Relaxed structures from a DFT study of the Σ31 (7-32)[11-2] symmetric tilt grain boundary in rock-salt TiN

They can include metastable forms and reference structures, such as a clean host or a free molecule. Learned potentials proposed many of the starting structures, and made any amorphous part.

One form of the boundary (88 N and 88 Ti atoms), relaxed in r2SCAN:
176
Lattice="5.1833 0 0 -1.7278 13.6046 0 0 0 24.8747" pbc="T T T"
Ti 3.515 5.69 0.111
N 0.056 12.487 0.163
Ti 4.389 2.863 0.401
N 0.913 9.632 0.42
N 1.786 6.796 0.658
Ti -1.681 13.573 0.673
N 2.648 3.936 0.905
Ti -0.807 10.739 0.995
N 3.519 1.085 1.202
Ti 0.043 7.89 1.177
Ti 0.938 5.05 1.452
N 2.643 11.821 1.501
Ti 1.819 2.191 1.757
N 3.513 8.981 1.762
N 4.375 6.137 1.995
Ti 0.951 12.938 2.075
N 0.068 3.291 2.26
Ti 1.764 10.058 2.289
N 0.93 0.42 2.548
Ti 2.616 7.222 2.505
Ti 3.51 4.402 2.825
N 0.064 11.154 2.88
Ti 4.412 1.53 3.064
N 0.925 8.317 3.067
N 1.793 5.492 3.342
Ti 3.538 12.226 3.447
N 2.682 2.663 3.606
Ti -0.826 9.392 3.72
Ti 0.09 6.566 3.91
N 1.789 13.356 3.892
Ti 0.889 3.769 4.077
N 2.625 10.484 4.154
Ti 1.798 0.961 4.407
N 3.51 7.669 4.393
Ti 0.9 11.491 4.735
N 4.413 4.855 4.758
N 0.092 2.013 4.992
Ti 2.774 6.062 5.235
Ti 1.918 8.825 5.227
N -0.766 12.748 5.231
Ti 3.62 3.057 5.393
N 0.152 9.757 5.452
Ti 4.384 0.228 5.61
N 0.959 7.025 5.634
N 2.77 1.459 6.439
Ti 0.144 5.538 6.815
Ti -0.503 8.366 6.832
Ti 0.954 2.501 6.91
N 3.626 6.519 6.903
N 2.758 9.231 6.935
Ti 0.1 13.31 6.88
N 1.794 12.264 7.024
N 1.706 4.245 7.736
Ti 3.35 10.916 7.735
N 0.826 7.055 8.109
Ti 4.372 0.268 8.208
Ti 3.437 3.198 8.338
N -0.059 9.844 8.254
Ti 2.58 5.983 8.471
N -0.888 12.75 8.55
Ti 1.689 8.759 8.722
N -0.023 2.049 8.755
Ti 0.821 11.639 9.012
N 4.265 4.842 9.071
N 3.379 7.684 9.416
Ti 1.634 0.917 9.499
N 2.556 10.542 9.534
Ti 0.811 3.746 9.56
Ti -0.084 6.582 9.862
N 1.679 13.397 9.919
N 2.551 2.673 10.148
Ti -0.916 9.401 10.098
N 1.676 5.513 10.416
Ti 3.425 12.267 10.407
Ti 4.272 1.591 10.693
N 0.813 8.349 10.654
N -0.047 11.191 10.934
Ti 3.373 4.409 10.994
N 0.81 0.458 11.27
Ti 2.513 7.267 11.252
Ti 1.686 10.123 11.409
N -0.057 3.324 11.517
Ti 0.84 12.966 11.747
N 4.258 6.163 11.757
Ti 1.705 2.247 12.043
N 3.394 9.01 12.01
Ti 0.807 5.064 12.309
N 2.54 11.858 12.306
Ti -0.059 7.915 12.548
N 3.4 1.117 12.6
Ti -0.934 10.741 12.838
N 2.543 3.973 12.857
Ti 5.136 0.032 13.11
N 1.669 6.808 13.096
N 0.808 9.669 13.343
Ti 4.263 2.865 13.433
Ti 3.413 5.715 13.614
N -0.063 12.519 13.639
N 0.812 1.783 13.938
Ti 2.518 8.554 13.889
N -0.057 4.623 14.2
Ti 1.636 11.413 14.195
N -0.92 7.467 14.433
Ti 2.505 0.667 14.512
Ti 1.692 3.546 14.726
N 3.387 10.313 14.698
Ti 0.839 6.383 14.943
N 2.525 13.184 14.986
N 3.392 2.45 15.318
Ti -0.055 9.203 15.262
N 2.53 5.287 15.504
Ti -0.956 12.075 15.501
N 1.663 8.112 15.779
Ti -0.083 1.379 15.885
N 0.773 10.942 16.043
Ti 4.281 4.212 16.157
N 1.667 0.248 16.329
Ti 3.366 7.039 16.348
Ti 2.567 9.836 16.514
N 0.83 3.121 16.592
N -0.055 5.936 16.83
Ti 1.657 12.643 16.844
Ti 2.556 2.114 17.172
N -0.958 8.749 17.196
N 3.363 11.591 17.429
N 4.222 0.857 17.669
Ti 1.537 4.78 17.665
Ti 0.682 7.543 17.672
Ti -0.164 10.547 17.831
N 3.304 3.847 17.89
Ti -0.928 13.377 18.047
N 2.496 6.579 18.072
N 0.686 12.145 18.877
Ti 3.356 0.295 19.318
Ti 3.959 5.238 19.269
N -0.17 7.085 19.34
Ti 3.312 8.067 19.253
Ti 2.501 11.104 19.347
N 0.698 4.374 19.372
N 1.661 1.341 19.461
Ti 0.106 2.689 20.173
N 1.749 9.36 20.173
N 2.63 6.55 20.547
Ti -0.916 13.336 20.646
N 3.515 3.761 20.692
Ti 0.019 10.406 20.776
Ti 0.875 7.622 20.908
N 4.344 0.855 20.988
Ti 1.767 4.846 21.159
N 3.478 11.555 21.192
Ti 2.634 1.966 21.449
N -0.81 8.762 21.508
N 0.077 5.92 21.853
Ti 1.821 12.687 21.937
N 0.899 3.063 21.971
Ti 2.644 9.858 21.998
Ti 3.539 7.022 22.299
N 1.776 0.208 22.356
Ti 4.371 4.204 22.535
N 0.905 10.932 22.586
Ti 0.031 1.338 22.844
N 1.779 8.092 22.854
N 2.642 5.256 23.091
Ti -0.816 12.014 23.131
N 3.503 2.414 23.371
Ti 0.082 9.196 23.431
Ti 0.942 6.337 23.689
N 2.645 13.146 23.707
Ti 1.77 3.482 23.846
N 3.512 10.281 23.955
Ti 2.616 0.638 24.185
N -0.802 7.441 24.195
N 0.062 4.595 24.448
Ti 1.751 11.357 24.48
N 0.916 1.746 24.743
Ti 2.648 8.54 24.746

One form of the boundary (88 N and 88 Ti atoms), relaxed in r2SCAN:
176
Lattice="5.1833 0 0 -1.7278 13.6046 0 0 0 25.7598" pbc="T T T"
N 1.293 1.971 0.136
Ti 3.024 8.785 0.131
Ti 3.913 5.937 0.395
N 0.417 12.723 0.394
N 1.285 9.875 0.646
Ti 4.768 3.07 0.683
N 2.158 7.026 0.9
Ti 0.43 0.229 0.991
N 3.021 4.168 1.17
Ti -0.423 10.99 1.23
N 3.881 1.31 1.474
Ti 0.441 8.142 1.47
Ti 1.327 5.29 1.747
N 3.016 12.061 1.766
Ti 2.189 2.421 2.036
N 3.877 9.205 2.003
N -0.416 6.371 2.28
Ti 1.294 13.162 2.26
Ti 2.155 10.279 2.529
N 0.451 3.518 2.553
Ti 2.99 7.437 2.818
N 1.283 0.646 2.863
Ti 3.847 4.615 3.038
N 0.422 11.408 3.101
Ti 4.708 1.668 3.378
N 1.315 8.553 3.385
N 2.183 5.731 3.649
Ti -1.373 12.467 3.719
N 3.023 2.834 3.903
Ti -0.471 9.602 3.919
Ti 0.403 6.784 4.081
N 2.115 13.59 4.173
Ti 1.282 3.978 4.313
N 3.007 10.713 4.431
Ti 2.068 1.05 4.63
N 3.906 7.869 4.721
Ti 1.264 11.852 4.832
N -0.369 5.097 4.982
Ti 2.235 9.081 5.235
N 0.531 2.296 5.345
Ti 4.096 3.342 5.519
Ti 3.188 6.195 5.475
N 0.5 10.084 5.534
N -0.331 12.974 5.475
N 3.955 3.282 7.34
N 3.125 6.171 7.4
Ti 0.64 10.144 7.355
Ti -0.267 12.998 7.399
N 2.258 9.098 7.53
Ti 0.507 2.279 7.639
N 1.358 11.9 7.893
Ti -0.464 5.049 8.043
N 2.178 1.067 8.153
Ti 3.796 7.852 8.244
N 1.28 3.91 8.443
Ti 3.01 10.781 8.561
N 0.387 6.788 8.701
Ti 2.13 13.586 8.793
Ti 2.985 2.8 8.956
N -0.432 9.637 8.971
Ti 2.083 5.665 9.155
N -1.273 12.533 9.226
N 4.771 1.751 9.49
Ti 1.252 8.471 9.496
N 3.877 4.606 9.774
Ti 0.392 11.417 9.837
N 3.011 7.448 10.012
Ti 1.263 0.635 10.056
Ti 0.427 3.476 10.346
N 2.179 10.32 10.321
Ti -0.434 6.36 10.614
N 1.312 13.174 10.595
Ti 3.917 9.223 10.838
N 2.149 2.403 10.871
N 1.288 5.259 11.108
Ti 3.055 12.093 11.128
Ti 3.896 1.34 11.404
N 0.425 8.112 11.401
Ti 3.032 4.187 11.644
N -0.435 10.971 11.704
Ti 2.157 7.031 11.883
N 0.43 0.224 11.974
N 4.74 3.073 12.228
Ti 1.312 9.873 12.191
N 3.873 5.921 12.48
Ti 0.458 12.739 12.48
Ti 1.297 1.983 12.743
N 3.02 8.774 12.738
Ti 0.431 4.819 13.011
N 2.163 11.633 13.016
N 3.038 0.881 13.274
Ti -0.458 7.668 13.275
N 2.171 3.729 13.526
Ti -1.312 10.534 13.563
N 1.297 6.579 13.78
Ti 3.026 13.376 13.871
Ti 3.879 2.615 14.11
N 0.435 9.436 14.05
Ti 3.015 5.462 14.35
N -0.425 12.295 14.354
N 0.44 1.544 14.646
Ti 2.129 8.314 14.627
N -0.421 4.4 14.883
Ti 1.266 11.183 14.916
Ti 2.162 0.443 15.14
N 3.871 7.233 15.16
Ti 1.301 3.326 15.408
N 3.004 10.087 15.433
Ti 0.465 6.167 15.698
N 2.172 12.959 15.742
Ti -0.392 8.99 15.918
N 3.034 2.197 15.981
N 2.141 5.051 16.265
Ti -1.252 11.936 16.258
N 1.273 7.874 16.529
Ti 4.828 1.138 16.599
Ti 3.926 4.003 16.799
N 0.432 10.77 16.783
Ti 3.053 6.821 16.961
N 1.341 0.014 17.053
Ti 2.174 9.626 17.193
N 0.448 2.892 17.311
Ti 1.388 12.554 17.51
N -0.45 5.736 17.601
Ti 2.191 1.753 17.712
N 3.825 8.507 17.862
Ti 1.22 4.523 18.115
N 2.925 11.309 18.224
N 3.786 0.631 18.355
N 2.956 3.521 18.414
Ti 0.267 7.409 18.355
Ti -0.64 10.263 18.399
Ti 2.815 3.461 20.235
N -0.5 10.323 20.22
Ti 3.723 0.607 20.279
N 0.331 7.433 20.28
N 1.197 4.506 20.41
Ti 2.948 11.325 20.519
N 2.097 1.705 20.773
Ti 3.919 8.555 20.923
N 1.277 12.538 21.033
Ti -0.34 5.752 21.124
N 2.176 9.694 21.323
Ti 0.446 2.824 21.441
N 3.069 6.816 21.581
Ti 1.325 0.019 21.673
Ti 0.471 10.805 21.836
N 3.888 3.968 21.851
Ti 1.373 7.94 22.035
N 4.728 1.072 22.106
Ti 2.204 5.134 22.376
N -1.315 11.853 22.369
Ti 3.064 2.188 22.716
N -0.422 8.999 22.654
N 0.444 6.157 22.892
Ti 2.193 12.97 22.936
N 1.277 3.285 23.201
Ti 3.029 10.128 23.226
N 2.144 0.431 23.475
Ti 3.89 7.245 23.494
Ti -0.461 4.381 23.718
N 1.307 11.202 23.751
Ti 0.401 1.512 24.008
N 2.167 8.346 23.988
N 3.03 5.492 24.28
Ti -0.441 12.265 24.284
Ti 0.423 9.417 24.524
N 3.891 2.634 24.584
Ti 1.298 6.573 24.763
N 3.025 13.381 24.854
Ti 2.143 3.732 25.071
N -1.285 10.532 25.108
Ti 2.998 0.866 25.359
N -0.417 7.683 25.36
N 0.435 4.831 25.618
Ti 2.159 11.622 25.623

One form of the boundary (88 N and 88 Ti atoms), relaxed in r2SCAN:
176
Lattice="5.1833 0 0 -1.7278 13.6046 0 0 0 24.8725" pbc="T T T"
N 0.843 5.165 0.128
Ti 2.564 11.983 0.101
N 1.696 2.32 0.397
Ti 3.462 9.153 0.378
N 0.835 13.085 0.646
Ti 4.32 6.288 0.685
N 1.704 10.238 0.891
Ti -0.008 3.434 1.008
Ti 0.814 0.573 1.15
N 2.579 7.372 1.166
Ti -0.043 11.342 1.402
N 3.441 4.496 1.486
N 4.299 1.662 1.749
Ti 0.877 8.492 1.702
Ti 1.748 5.582 2.04
N 3.427 12.427 1.987
N -0.883 9.59 2.245
Ti 2.561 2.709 2.316
N -0.011 6.7 2.502
Ti 1.672 13.508 2.539
Ti 2.535 10.685 2.826
N 0.863 3.838 2.882
N 1.678 0.982 3.002
Ti 3.44 7.844 3.027
N 0.845 11.768 3.341
Ti 4.325 4.909 3.408
N 1.745 8.966 3.624
Ti -0.008 2.06 3.705
N 2.607 6.051 3.884
Ti -0.853 12.875 3.927
Ti -0.047 10.055 4.051
N 3.422 3.135 4.16
Ti 0.85 7.248 4.225
N 4.292 0.343 4.291
Ti 1.655 4.213 4.693
N 3.434 11.145 4.664
N -0.782 8.364 5.011
N 0.098 5.529 5.385
Ti 2.947 1.611 5.532
N 1.044 2.494 5.48
Ti 3.582 6.555 5.528
Ti 2.678 9.354 5.485
Ti 1.849 12.369 5.517
N 0.158 13.376 5.515
N 4.403 0.144 6.773
Ti 1.031 6.834 6.837
N 3.604 2.878 6.965
Ti 0.141 9.763 6.959
Ti -0.715 12.78 7.136
Ti 0.2 1.964 7.159
N 2.688 5.829 7.184
N 1.78 8.7 7.398
N 0.905 11.525 7.624
Ti 4.321 4.628 7.707
N 1.749 0.764 8.029
Ti 3.455 7.63 8.129
N 0.874 3.574 8.276
Ti 2.59 10.438 8.315
N 0.041 6.443 8.532
Ti 1.783 13.255 8.481
Ti 2.619 2.471 8.693
N -0.808 9.348 8.774
Ti 1.773 5.294 9.004
N 3.487 12.176 9.045
N 4.349 1.4 9.338
Ti 0.888 8.223 9.331
N 3.495 4.241 9.549
Ti 0.012 11.079 9.562
Ti 0.851 0.301 9.89
N 2.622 7.111 9.89
Ti 0.007 3.133 10.126
N 1.756 9.981 10.143
Ti 4.384 6.018 10.366
N 0.888 12.824 10.4
N 1.759 2.065 10.646
Ti 3.518 8.902 10.672
N 0.889 4.905 10.929
Ti 2.632 11.741 10.95
Ti 3.471 0.976 11.228
N 0.029 7.783 11.227
Ti 2.618 3.831 11.436
N -0.839 10.634 11.503
Ti 1.763 6.685 11.73
N -1.699 13.485 11.742
N 4.341 2.72 11.991
Ti 0.899 9.556 12.012
N 3.478 5.577 12.263
Ti 0.034 12.382 12.282
Ti 0.891 1.622 12.537
N 2.613 8.44 12.564
Ti -0.007 4.451 12.814
N 1.76 11.284 12.834
N 2.621 0.52 13.082
Ti -0.864 7.317 13.122
N 1.752 3.366 13.328
Ti 3.463 10.171 13.445
N 0.877 6.232 13.602
Ti 2.642 13.031 13.586
Ti 3.499 2.263 13.838
N 0.014 9.108 13.922
Ti 2.579 5.112 14.139
N -0.843 11.942 14.186
N 0.028 1.178 14.423
Ti 1.708 8.022 14.476
N 4.338 4.015 14.681
Ti 0.894 10.896 14.752
N 3.466 6.905 14.938
Ti 1.784 0.097 14.975
Ti 0.921 2.92 15.262
N 2.593 9.767 15.319
N 1.777 12.623 15.439
Ti 0.015 5.761 15.464
N 2.611 1.837 15.777
Ti -0.87 8.695 15.844
N 1.71 4.638 16.06
Ti 3.463 11.545 16.141
N 0.848 7.553 16.32
Ti 4.308 0.729 16.363
Ti 3.502 3.55 16.487
N 0.034 10.47 16.596
Ti 2.605 6.357 16.661
N -0.837 13.262 16.728
N 0.021 2.46 17.1
Ti 1.8 9.391 17.129
N 4.238 5.241 17.448
N 3.358 8.075 17.821
Ti 0.777 4.251 17.921
N 2.412 11.111 17.916
N 3.297 0.228 17.951
Ti 1.606 1.235 17.953
Ti -0.126 7.05 17.964
Ti 0.509 11.994 17.968
N -0.948 13.46 19.209
Ti 2.425 6.771 19.273
Ti 3.315 3.841 19.395
N -0.148 10.727 19.402
Ti 4.171 0.824 19.573
N 0.768 7.775 19.62
Ti 3.256 11.641 19.595
N 1.675 4.905 19.834
N 2.55 2.079 20.06
Ti -0.866 8.977 20.143
N 1.707 12.841 20.465
Ti 0.001 5.974 20.565
N 2.582 10.031 20.713
Ti 0.865 3.167 20.751
Ti 1.673 0.35 20.917
N 3.414 7.162 20.968
Ti 0.836 11.134 21.13
N 4.263 4.256 21.21
Ti 1.683 8.311 21.441
N -0.032 1.429 21.481
Ti 2.568 5.381 21.767
N -0.894 12.205 21.774
Ti 3.444 2.525 21.998
N -0.04 9.364 21.985
N 0.834 6.493 22.327
Ti 2.604 13.303 22.327
N 1.699 3.623 22.579
Ti 3.448 10.472 22.562
N 2.567 0.78 22.836
Ti -0.929 7.587 22.802
Ti -0.062 4.702 23.108
N 1.697 11.539 23.083
Ti 0.823 1.864 23.386
N 2.566 8.699 23.365
N 3.426 5.822 23.664
Ti -0.015 12.629 23.664
N 4.295 2.97 23.94
Ti 0.837 9.773 23.873
N 5.155 0.119 24.178
Ti 1.693 6.92 24.166
Ti 2.557 4.048 24.448
N -0.885 10.884 24.427
Ti 3.422 1.222 24.718
N -0.023 8.027 24.699

The cleaved cell (88 N and 88 Ti atoms, net moment 3.3 μB), relaxed in r2SCAN:
176
Lattice="5.1833 0 0 -1.7278 13.6046 0 0 0 37.8747" pbc="T T F"
N 3.635 6.385 7.095
Ti 0.152 13.234 7.159
Ti 0.941 2.463 7.421
N 2.691 9.271 7.373
N 1.704 12.2 7.53
Ti -0.046 5.393 7.638
N 2.581 1.358 7.713
Ti 4.147 8.127 7.821
N 1.684 4.173 7.969
Ti 3.236 10.942 8.073
N 0.818 7.018 8.306
Ti 4.229 0.261 8.385
Ti 3.352 3.058 8.63
N -0.085 9.872 8.566
Ti 2.553 5.899 8.655
N -0.894 12.744 8.763
Ti 1.601 8.772 8.932
N -0.019 2.019 9.095
N 4.282 4.856 9.343
Ti 0.767 11.598 9.341
N 3.392 7.702 9.595
Ti 1.678 0.889 9.693
Ti 0.816 3.752 9.935
N 2.52 10.55 9.869
Ti -0.029 6.592 10.225
N 1.702 13.416 10.184
N 2.571 2.667 10.449
Ti -0.901 9.472 10.467
N 1.698 5.513 10.682
Ti 3.457 12.334 10.671
N 0.819 8.366 10.941
Ti 4.323 1.593 10.974
Ti 3.427 4.452 11.235
N -0.055 11.215 11.248
Ti 2.533 7.278 11.48
N 0.821 0.468 11.553
Ti 1.669 10.122 11.722
N -0.049 3.322 11.817
N 4.275 6.18 12.048
Ti 0.83 12.966 12.04
Ti 1.713 2.239 12.316
N 3.399 9.018 12.306
Ti 0.82 5.057 12.592
N 2.545 11.874 12.586
Ti -0.052 7.909 12.847
N 3.415 1.12 12.879
N 2.564 3.979 13.121
Ti -0.931 10.763 13.117
Ti 5.136 0.034 13.41
N 1.695 6.824 13.357
N 0.812 9.676 13.634
Ti 4.275 2.875 13.72
Ti 3.421 5.731 13.888
N -0.052 12.536 13.921
N 0.828 1.794 14.216
Ti 2.542 8.578 14.17
N -0.036 4.639 14.478
Ti 1.642 11.424 14.492
N -0.907 7.476 14.716
Ti 2.519 0.684 14.792
Ti 1.711 3.552 15.023
N 3.399 10.324 14.991
Ti 0.852 6.39 15.229
N 2.537 13.197 15.274
Ti -0.04 9.211 15.547
N 3.408 2.464 15.598
N 2.548 5.3 15.777
Ti -0.946 12.076 15.776
N 1.674 8.124 16.06
Ti -0.071 1.397 16.16
N 0.784 10.955 16.334
Ti 4.295 4.225 16.429
N 1.678 0.259 16.612
Ti 3.379 7.054 16.624
Ti 2.571 9.847 16.807
N 0.843 3.133 16.879
N -0.037 5.95 17.109
Ti 1.678 12.655 17.125
Ti 2.577 2.135 17.452
N -0.945 8.759 17.476
N 3.373 11.604 17.714
N 4.234 0.868 17.949
Ti 1.548 4.793 17.952
Ti 0.696 7.555 17.965
Ti -0.157 10.562 18.115
N 3.319 3.863 18.171
Ti -0.916 13.393 18.329
N 2.51 6.589 18.356
N 0.697 12.163 19.16
Ti 3.318 8.076 19.533
Ti 3.367 0.309 19.598
Ti 3.967 5.253 19.552
N -0.16 7.099 19.628
Ti 2.514 11.112 19.64
N 1.674 1.357 19.741
N 0.71 4.393 19.657
Ti 0.119 2.706 20.453
N 1.756 9.37 20.456
N 2.645 6.563 20.836
Ti -0.903 13.343 20.923
N 3.527 3.777 20.976
Ti 0.03 10.412 21.058
Ti 0.886 7.632 21.207
N 4.354 0.865 21.267
Ti 1.778 4.854 21.447
N 3.487 11.565 21.473
Ti 2.641 1.977 21.726
N -0.797 8.773 21.803
N 0.089 5.933 22.147
Ti 1.822 12.695 22.212
N 0.913 3.075 22.256
Ti 2.657 9.867 22.29
N 1.787 0.222 22.633
Ti 3.543 7.032 22.585
Ti 4.388 4.217 22.812
N 0.918 10.944 22.871
Ti 0.042 1.35 23.114
N 1.793 8.102 23.145
N 2.657 5.272 23.385
Ti -0.806 12.028 23.393
N 3.519 2.427 23.652
Ti 0.098 9.214 23.718
Ti 0.946 6.353 23.987
N 2.659 13.16 23.982
Ti 1.781 3.495 24.131
N 3.521 10.292 24.241
Ti 2.619 0.648 24.46
N -0.78 7.455 24.506
N 0.079 4.608 24.744
Ti 1.759 11.373 24.768
N 0.928 1.758 25.014
Ti 2.656 8.531 25.028
Ti 3.519 5.683 25.283
N 0.071 12.497 25.308
Ti 4.409 2.866 25.561
N 0.923 9.642 25.576
N 1.799 6.812 25.825
Ti -1.661 13.593 25.83
N 2.651 3.95 26.051
Ti -0.808 10.756 26.148
N 3.521 1.1 26.335
Ti 0.062 7.909 26.391
Ti 0.952 5.091 26.639
N 2.65 11.842 26.639
Ti 1.847 2.228 26.904
N 3.526 8.996 26.933
N 4.4 6.14 27.19
Ti 0.986 12.973 27.223
N 0.088 3.296 27.421
Ti 1.804 10.095 27.404
Ti 2.679 7.218 27.649
N 0.947 0.441 27.693
Ti 3.517 4.377 27.944
N 0.043 11.184 28.011
Ti 4.384 1.518 28.206
N 0.916 8.334 28.283
N 1.801 5.485 28.53
Ti 3.471 12.231 28.557
N 2.682 2.65 28.78
Ti -0.871 9.403 28.95
N 1.809 13.375 29.116
Ti 0.87 3.688 29.241
Ti 0.073 6.534 29.218
N 2.62 10.501 29.305
Ti 1.756 0.895 29.497
N 3.526 7.65 29.571
Ti 0.761 11.578 29.809
N 4.389 4.805 29.906
Ti 1.673 8.756 30.056
N 0.105 1.994 30.172
Ti 2.661 6.026 30.232
N -0.773 12.829 30.353
Ti 3.646 3.098 30.458
N 0.216 9.901 30.505
Ti 4.587 0.266 30.727
N 1.157 7.015 30.779
